Relaxed structures from a DFT study of Pt at the coincidence interface of Cu(111) with Ru(0001)

They can include metastable forms and reference structures, such as a clean host or a free molecule. Learned potentials proposed many of the starting structures, and made any amorphous part.

A slab (Cu90PtRu48), relaxed in r2SCAN with the first 25 atoms held:
139
Lattice="8.8487 2.1895 0 -6.3205 6.5684 0 0 0 34.05" pbc="T T F"
Ru 1.866 1.82 12.896
Ru -0.639 2.51 12.896
Ru 6.286 2.876 12.884
Ru 3.737 3.631 12.874
Ru 1.248 4.398 12.884
Ru -1.245 5.075 12.879
Ru 5.706 5.415 12.874
Ru -3.764 5.81 12.884
Ru 3.176 6.228 12.874
Ru -6.305 6.564 12.896
Ru 0.625 6.947 12.879
Ru -1.93 7.631 12.879
Cu 0.414 1.442 15.114
Cu 5.542 1.466 15.132
Cu 0.399 5.747 15.132
Cu -2.17 5.871 15.132
Cu 3.009 1.429 15.15
Cu 1.751 3.516 15.176
Cu -0.872 3.696 15.15
Cu 6.798 3.752 15.176
Cu -4.779 5.815 15.176
Cu 1.633 7.959 15.15
Cu 4.342 3.646 15.269
Cu -3.458 3.742 15.269
Cu 2.887 5.697 15.269
Ru 3.356 2.174 6.508
Ru 0.827 2.901 6.507
Ru 7.784 3.263 6.508
Ru -1.7 3.627 6.507
Ru 5.253 3.995 6.51
Ru 2.726 4.727 6.51
Ru 0.197 5.455 6.504
Ru -2.331 6.186 6.504
Ru 4.623 6.55 6.511
Ru -4.857 6.918 6.508
Ru 2.097 7.281 6.507
Ru -0.434 8.01 6.504
Ru 1.884 1.808 8.612
Ru -0.643 2.535 8.612
Ru 6.308 2.903 8.606
Ru 3.779 3.633 8.605
Ru 1.254 4.361 8.606
Ru -1.275 5.088 8.599
Ru 5.676 5.453 8.605
Ru -3.804 5.819 8.606
Ru 3.151 6.186 8.604
Ru 0.623 6.917 8.599
Ru -1.909 7.647 8.599
Ru 2.519 8.741 8.612
Ru 3.361 2.171 10.775
Ru 0.832 2.907 10.78
Ru 7.784 3.262 10.781
Ru -1.692 3.63 10.775
Ru 5.254 3.99 10.788
Ru 2.728 4.734 10.787
Ru 0.201 5.462 10.753
Ru -2.319 6.185 10.753
Ru 4.636 6.55 10.787
Ru -4.848 6.915 10.78
Ru 2.099 7.283 10.775
Ru -0.433 8.005 10.754
Cu 1.679 0.725 17.213
Cu 0.391 2.885 17.213
Cu 8.013 2.879 17.213
Cu -0.88 5.091 17.23
Cu 0.417 7.245 17.23
Cu -2.096 7.292 17.23
Cu -2.125 2.912 17.258
Cu 2.96 2.89 17.257
Cu 5.518 2.884 17.27
Cu 1.641 5.044 17.27
Cu -3.397 5.132 17.272
Cu 4.203 5.083 17.315
Cu 2.927 7.256 17.258
Cu -0.861 2.147 19.3
Cu 6.744 2.143 19.31
Cu 1.665 2.163 19.299
Cu 4.208 2.162 19.316
Cu 0.387 4.335 19.309
Cu 2.926 4.342 19.332
Cu 5.468 4.341 19.333
Cu -2.13 4.35 19.316
Cu -5.905 6.537 19.3
Cu -0.858 6.534 19.304
Cu 1.67 6.525 19.315
Cu 4.2 6.542 19.334
Cu -3.382 6.558 19.311
Cu 0.402 1.419 21.369
Cu 2.929 1.425 21.378
Cu 5.459 1.417 21.374
Cu -3.39 3.608 21.389
Cu -0.868 3.604 21.377
Cu 1.659 3.606 21.38
Cu 4.193 3.608 21.389
Cu 6.724 3.603 21.378
Cu -4.65 5.803 21.379
Cu -2.128 5.8 21.377
Cu 0.398 5.793 21.373
Cu 2.93 5.796 21.386
Cu 1.672 7.984 21.373
Cu 1.661 0.686 23.441
Cu -2.131 2.87 23.447
Cu 0.394 2.872 23.442
Cu 2.923 2.874 23.447
Cu 5.453 2.871 23.443
Cu 7.982 2.873 23.435
Cu -3.396 5.063 23.447
Cu -0.869 5.062 23.443
Cu 1.659 5.061 23.443
Cu 0.396 7.25 23.434
Cu -2.132 7.252 23.442
Cu 2.928 7.252 23.439
Cu 4.19 5.063 23.451
Cu -0.871 2.134 25.505
Cu 1.655 2.135 25.502
Cu 4.184 2.13 25.502
Cu 6.7 2.141 25.483
Cu -2.135 4.322 25.504
Cu 0.391 4.323 25.505
Cu 2.924 4.324 25.505
Cu 5.451 4.323 25.508
Cu -5.912 6.522 25.485
Cu -3.398 6.511 25.505
Cu -0.872 6.511 25.502
Cu 1.658 6.496 25.484
Cu 4.187 6.512 25.508
Cu 2.923 1.404 27.545
Cu -3.397 3.592 27.547
Cu -0.874 3.59 27.546
Cu 1.659 3.587 27.546
Cu 4.182 3.589 27.547
Cu -2.133 5.777 27.544
Cu 0.41 1.427 27.571
Cu 5.42 1.401 27.57
Cu 6.696 3.614 27.572
Cu -4.632 5.783 27.573
Cu 0.381 5.751 27.571
Cu 2.937 5.753 27.573
Pt 1.658 7.968 27.595

A slab (Cu90PtRu48), relaxed in r2SCAN with the first 25 atoms held:
139
Lattice="8.8487 2.1895 0 -6.3205 6.5684 0 0 0 34.05" pbc="T T F"
Ru 1.866 1.82 12.896
Ru -0.639 2.51 12.896
Ru 6.286 2.876 12.884
Ru 3.737 3.631 12.874
Ru 1.248 4.398 12.884
Ru -1.245 5.075 12.879
Ru 5.706 5.415 12.874
Ru -3.764 5.81 12.884
Ru 3.176 6.228 12.874
Ru -6.305 6.564 12.896
Ru 0.625 6.947 12.879
Ru -1.93 7.631 12.879
Cu 0.414 1.442 15.114
Cu 5.542 1.466 15.132
Cu 0.399 5.747 15.132
Cu -2.17 5.871 15.132
Cu 3.009 1.429 15.15
Cu 1.751 3.516 15.176
Cu -0.872 3.696 15.15
Cu 6.798 3.752 15.176
Cu -4.779 5.815 15.176
Cu 1.633 7.959 15.15
Cu 4.342 3.646 15.269
Cu -3.458 3.742 15.269
Cu 2.887 5.697 15.269
Ru 3.356 2.173 6.508
Ru 0.827 2.899 6.508
Ru 7.784 3.262 6.508
Ru -1.7 3.626 6.508
Ru 5.253 3.994 6.511
Ru 2.726 4.725 6.511
Ru 0.197 5.454 6.504
Ru -2.331 6.185 6.505
Ru 4.624 6.549 6.511
Ru -4.857 6.917 6.508
Ru 2.097 7.279 6.508
Ru -0.434 8.009 6.505
Ru 1.884 1.807 8.612
Ru -0.644 2.534 8.613
Ru 6.308 2.902 8.607
Ru 3.78 3.632 8.605
Ru 1.254 4.361 8.606
Ru -1.275 5.087 8.599
Ru 5.676 5.452 8.605
Ru -3.804 5.818 8.606
Ru 3.151 6.185 8.604
Ru 0.623 6.916 8.599
Ru -1.909 7.646 8.6
Ru 2.518 8.74 8.612
Ru 3.36 2.171 10.775
Ru 0.832 2.906 10.78
Ru 7.784 3.262 10.781
Ru -1.692 3.63 10.776
Ru 5.254 3.989 10.788
Ru 2.727 4.734 10.787
Ru 0.2 5.462 10.753
Ru -2.319 6.185 10.753
Ru 4.635 6.549 10.787
Ru -4.848 6.915 10.78
Ru 2.099 7.283 10.775
Ru -0.433 8.005 10.754
Cu 1.682 0.729 17.213
Cu 0.393 2.89 17.215
Cu 8.017 2.883 17.215
Cu -0.876 5.097 17.229
Cu -2.093 7.296 17.229
Cu 0.421 7.25 17.23
Cu -2.12 2.916 17.258
Cu 2.962 2.894 17.257
Cu 5.522 2.888 17.271
Cu 1.645 5.049 17.269
Cu -3.393 5.136 17.27
Cu 4.208 5.087 17.314
Cu 2.931 7.262 17.259
Cu -0.854 2.155 19.304
Cu 1.67 2.17 19.299
Cu 4.213 2.168 19.314
Cu 6.752 2.151 19.314
Cu 0.393 4.346 19.308
Cu 5.478 4.348 19.333
Cu -2.121 4.359 19.316
Cu 2.934 4.35 19.329
Cu -5.898 6.545 19.304
Cu -0.852 6.545 19.304
Cu 1.677 6.534 19.316
Cu -3.378 6.563 19.31
Cu 4.208 6.55 19.332
Cu 0.41 1.429 21.378
Cu 2.935 1.431 21.373
Cu 5.467 1.432 21.378
Cu -3.375 3.62 21.386
Cu -0.855 3.616 21.378
Cu 1.666 3.619 21.374
Cu 4.204 3.618 21.382
Cu 6.736 3.614 21.387
Cu -4.643 5.811 21.382
Cu -2.118 5.812 21.373
Cu 0.405 5.812 21.374
Cu 2.94 5.811 21.382
Cu 1.681 7.997 21.384
Cu 1.668 0.691 23.448
Cu 0.406 2.884 23.447
Cu 2.934 2.866 23.419
Cu -3.381 5.08 23.445
Cu -0.86 5.078 23.441
Cu 1.652 5.089 23.421
Cu 4.221 5.088 23.425
Cu -2.12 7.264 23.44
Cu 0.404 7.275 23.448
Cu -2.11 2.886 23.453
Cu 5.468 2.888 23.45
Cu 7.994 2.887 23.457
Cu 2.936 7.27 23.451
Cu -0.857 2.146 25.523
Cu 1.647 2.113 25.52
Cu 4.22 2.113 25.517
Cu 6.73 2.152 25.521
Cu -2.12 4.342 25.513
Cu 0.364 4.339 25.518
Pt 2.934 4.338 25.536
Cu 5.506 4.338 25.524
Cu -5.917 6.531 25.522
Cu -3.384 6.527 25.511
Cu -0.86 6.529 25.51
Cu 1.65 6.566 25.52
Cu 4.221 6.564 25.521
Cu 0.402 1.417 27.582
Cu 2.938 1.412 27.572
Cu 5.472 1.411 27.574
Cu -3.379 3.613 27.575
Cu -0.868 3.604 27.576
Cu 1.635 3.588 27.614
Cu 4.234 3.587 27.614
Cu 6.732 3.604 27.583
Cu -4.646 5.809 27.575
Cu -2.12 5.798 27.556
Cu 0.4 5.799 27.572
Cu 2.937 5.839 27.613
Cu 1.673 7.992 27.581

A slab (Cu91PtRu48), relaxed in r2SCAN with the first 25 atoms held:
140
Lattice="8.8487 2.1895 0 -6.3205 6.5684 0 0 0 34.05" pbc="T T F"
Ru 1.866 1.82 12.896
Ru -0.639 2.51 12.896
Ru 6.286 2.876 12.884
Ru 3.737 3.631 12.874
Ru 1.248 4.398 12.884
Ru -1.245 5.075 12.879
Ru 5.706 5.415 12.874
Ru -3.764 5.81 12.884
Ru 3.176 6.228 12.874
Ru -6.305 6.564 12.896
Ru 0.625 6.947 12.879
Ru -1.93 7.631 12.879
Cu 0.414 1.442 15.114
Cu 5.542 1.466 15.132
Cu 0.399 5.747 15.132
Cu -2.17 5.871 15.132
Cu 3.009 1.429 15.15
Cu 1.751 3.516 15.176
Cu -0.872 3.696 15.15
Cu 6.798 3.752 15.176
Cu -4.779 5.815 15.176
Cu 1.633 7.959 15.15
Cu 4.342 3.646 15.269
Cu -3.458 3.742 15.269
Cu 2.887 5.697 15.269
Pt 2.522 8.741 4.491
Ru 3.355 2.169 6.512
Ru 0.834 2.918 6.509
Ru 7.744 3.309 6.47
Ru -1.696 3.622 6.51
Ru 5.262 3.993 6.513
Ru 2.728 4.731 6.512
Ru 0.205 5.458 6.506
Ru -2.332 6.188 6.508
Ru 4.638 6.536 6.512
Ru -4.791 6.932 6.463
Ru 2.082 7.219 6.469
Ru -0.449 8.005 6.507
Ru 1.889 1.806 8.613
Ru -0.645 2.535 8.613
Ru 6.308 2.906 8.609
Ru 3.781 3.632 8.607
Ru 1.255 4.357 8.602
Ru -1.274 5.088 8.6
Ru 5.675 5.456 8.601
Ru -3.8 5.823 8.606
Ru 3.15 6.185 8.605
Ru 0.627 6.913 8.599
Ru -1.903 7.648 8.596
Ru 2.52 8.74 8.616
Ru 0.202 5.462 10.749
Ru -2.319 6.186 10.749
Ru 3.361 2.17 10.771
Ru 0.833 2.906 10.79
Ru 7.785 3.263 10.775
Ru -1.691 3.629 10.771
Ru 5.256 3.99 10.784
Ru 2.728 4.736 10.784
Ru 4.636 6.551 10.797
Ru -4.847 6.915 10.774
Ru 2.1 7.282 10.769
Ru -0.43 8.005 10.763
Cu 1.682 0.73 17.212
Cu 0.393 2.89 17.213
Cu 8.016 2.884 17.212
Cu -0.877 5.096 17.23
Cu 0.42 7.249 17.229
Cu -2.093 7.296 17.23
Cu -2.122 2.917 17.258
Cu 2.962 2.895 17.258
Cu 5.521 2.888 17.27
Cu 1.644 5.048 17.27
Cu -3.395 5.136 17.271
Cu 4.207 5.087 17.315
Cu 2.93 7.261 17.257
Cu -0.854 2.155 19.299
Cu 1.671 2.171 19.299
Cu 4.214 2.169 19.316
Cu 6.751 2.151 19.31
Cu 0.393 4.345 19.309
Cu 5.476 4.349 19.333
Cu -2.124 4.358 19.316
Cu 2.934 4.351 19.332
Cu -5.898 6.545 19.299
Cu -0.851 6.543 19.304
Cu 1.677 6.533 19.315
Cu -3.377 6.565 19.31
Cu 4.205 6.551 19.333
Cu 0.409 1.428 21.369
Cu 2.937 1.435 21.376
Cu 5.469 1.428 21.375
Cu -3.383 3.618 21.387
Cu -0.86 3.613 21.375
Cu 1.667 3.617 21.379
Cu 4.202 3.618 21.387
Cu 6.733 3.612 21.379
Cu -4.644 5.813 21.38
Cu -2.12 5.811 21.376
Cu 0.407 5.805 21.375
Cu 2.938 5.808 21.387
Cu 1.68 7.994 21.375
Cu 1.67 0.7 23.441
Cu -2.122 2.885 23.445
Cu 0.405 2.886 23.44
Cu 2.933 2.888 23.444
Cu 5.464 2.886 23.444
Cu 7.993 2.886 23.441
Cu -3.385 5.078 23.444
Cu -0.859 5.076 23.44
Cu 1.669 5.076 23.443
Cu 4.199 5.077 23.449
Cu -2.122 7.267 23.44
Cu 0.407 7.266 23.439
Cu 2.936 7.267 23.445
Cu -0.861 2.149 25.5
Cu 1.667 2.15 25.5
Cu 4.196 2.15 25.5
Cu 6.725 2.149 25.499
Cu -2.125 4.339 25.5
Cu 0.403 4.339 25.499
Cu 2.931 4.339 25.502
Cu 5.46 4.338 25.502
Cu -5.916 6.529 25.5
Cu -3.389 6.53 25.499
Cu -0.86 6.529 25.497
Cu 1.668 6.529 25.5
Cu 4.196 6.529 25.503
Cu 0.403 1.417 27.542
Cu 2.932 1.417 27.541
Cu 5.46 1.417 27.541
Cu -3.388 3.606 27.544
Cu -0.861 3.606 27.542
Cu 1.667 3.606 27.542
Cu 4.196 3.606 27.544
Cu 6.724 3.606 27.543
Cu -4.653 5.796 27.542
Cu -2.124 5.796 27.54
Cu 0.403 5.796 27.541
Cu 2.931 5.796 27.543
Cu 1.667 7.985 27.542

A slab (Cu91PtRu48), relaxed in r2SCAN with the first 25 atoms held:
140
Lattice="8.8487 2.1895 0 -6.3205 6.5684 0 0 0 34.05" pbc="T T F"
Ru 1.866 1.82 12.896
Ru -0.639 2.51 12.896
Ru 6.286 2.876 12.884
Ru 3.737 3.631 12.874
Ru 1.248 4.398 12.884
Ru -1.245 5.075 12.879
Ru 5.706 5.415 12.874
Ru -3.764 5.81 12.884
Ru 3.176 6.228 12.874
Ru -6.305 6.564 12.896
Ru 0.625 6.947 12.879
Ru -1.93 7.631 12.879
Cu 0.414 1.442 15.114
Cu 5.542 1.466 15.132
Cu 0.399 5.747 15.132
Cu -2.17 5.871 15.132
Cu 3.009 1.429 15.15
Cu 1.751 3.516 15.176
Cu -0.872 3.696 15.15
Cu 6.798 3.752 15.176
Cu -4.779 5.815 15.176
Cu 1.633 7.959 15.15
Cu 4.342 3.646 15.269
Cu -3.458 3.742 15.269
Cu 2.887 5.697 15.269
Pt 0.407 1.439 4.425
Ru 3.369 2.176 6.504
Ru 0.834 2.923 6.46
Ru 7.762 3.256 6.464
Ru -1.703 3.635 6.503
Ru 5.259 3.993 6.516
Ru 2.723 4.724 6.516
Ru 0.203 5.452 6.51
Ru -2.333 6.185 6.511
Ru 4.627 6.554 6.515
Ru -4.837 6.903 6.46
Ru 2.098 7.271 6.503
Ru -0.431 8.013 6.511
Ru 1.883 1.808 8.611
Ru -0.64 2.532 8.612
Ru 6.295 2.9 8.628
Ru 3.778 3.634 8.597
Ru 1.26 4.373 8.626
Ru -1.271 5.088 8.591
Ru 5.678 5.45 8.596
Ru -3.794 5.809 8.627
Ru 3.155 6.188 8.596
Ru 0.624 6.92 8.59
Ru -1.91 7.644 8.592
Ru 2.521 8.743 8.612
Ru 3.362 2.172 10.771
Ru 0.833 2.909 10.772
Ru 7.782 3.262 10.772
Ru -1.692 3.63 10.771
Ru 5.254 3.991 10.794
Ru 2.729 4.734 10.793
Ru 0.199 5.463 10.757
Ru -2.317 6.187 10.757
Ru 4.635 6.548 10.793
Ru -4.846 6.913 10.771
Ru 2.1 7.282 10.77
Ru -0.432 8.002 10.758
Cu 1.682 0.73 17.213
Cu 0.393 2.89 17.213
Cu 8.016 2.884 17.212
Cu -0.877 5.096 17.23
Cu 0.42 7.249 17.23
Cu -2.093 7.296 17.23
Cu -2.122 2.917 17.258
Cu 2.962 2.894 17.257
Cu 5.521 2.888 17.27
Cu 1.644 5.048 17.27
Cu -3.395 5.136 17.271
Cu 4.206 5.087 17.315
Cu 2.93 7.261 17.258
Cu -0.854 2.155 19.3
Cu 1.67 2.171 19.299
Cu 4.214 2.169 19.316
Cu 6.751 2.151 19.31
Cu 0.393 4.345 19.309
Cu 5.476 4.348 19.333
Cu -2.124 4.358 19.316
Cu 2.933 4.35 19.333
Cu -5.899 6.545 19.299
Cu -0.851 6.543 19.305
Cu 1.677 6.533 19.316
Cu -3.377 6.565 19.31
Cu 4.206 6.551 19.333
Cu 0.409 1.428 21.37
Cu 2.936 1.435 21.376
Cu 5.468 1.428 21.376
Cu -3.383 3.618 21.388
Cu -0.86 3.613 21.375
Cu 1.667 3.617 21.379
Cu 4.202 3.618 21.387
Cu 6.733 3.612 21.38
Cu -4.644 5.813 21.38
Cu -2.12 5.81 21.376
Cu 0.407 5.805 21.375
Cu 2.938 5.807 21.387
Cu 1.68 7.994 21.376
Cu 1.671 0.699 23.441
Cu -2.122 2.885 23.445
Cu 0.405 2.885 23.441
Cu 2.933 2.888 23.445
Cu 5.464 2.886 23.444
Cu 7.993 2.886 23.441
Cu -3.385 5.077 23.444
Cu -0.859 5.075 23.44
Cu 1.669 5.076 23.444
Cu 4.199 5.076 23.449
Cu -2.122 7.267 23.44
Cu 0.407 7.265 23.44
Cu 2.936 7.267 23.445
Cu -0.86 2.148 25.501
Cu 1.667 2.149 25.5
Cu 4.196 2.149 25.5
Cu 6.725 2.149 25.499
Cu -2.125 4.338 25.501
Cu 0.403 4.338 25.499
Cu 2.931 4.339 25.503
Cu 5.46 4.338 25.503
Cu -5.916 6.528 25.501
Cu -3.388 6.529 25.499
Cu -0.86 6.528 25.497
Cu 1.668 6.528 25.5
Cu 4.197 6.528 25.503
Cu 0.404 1.416 27.543
Cu 2.932 1.417 27.542
Cu 5.46 1.416 27.541
Cu -3.388 3.606 27.545
Cu -0.86 3.606 27.543
Cu 1.667 3.606 27.543
Cu 4.196 3.606 27.544
Cu 6.724 3.605 27.544
Cu -4.652 5.796 27.543
Cu -2.124 5.796 27.541
Cu 0.404 5.795 27.541
Cu 2.932 5.795 27.544
Cu 1.668 7.985 27.542
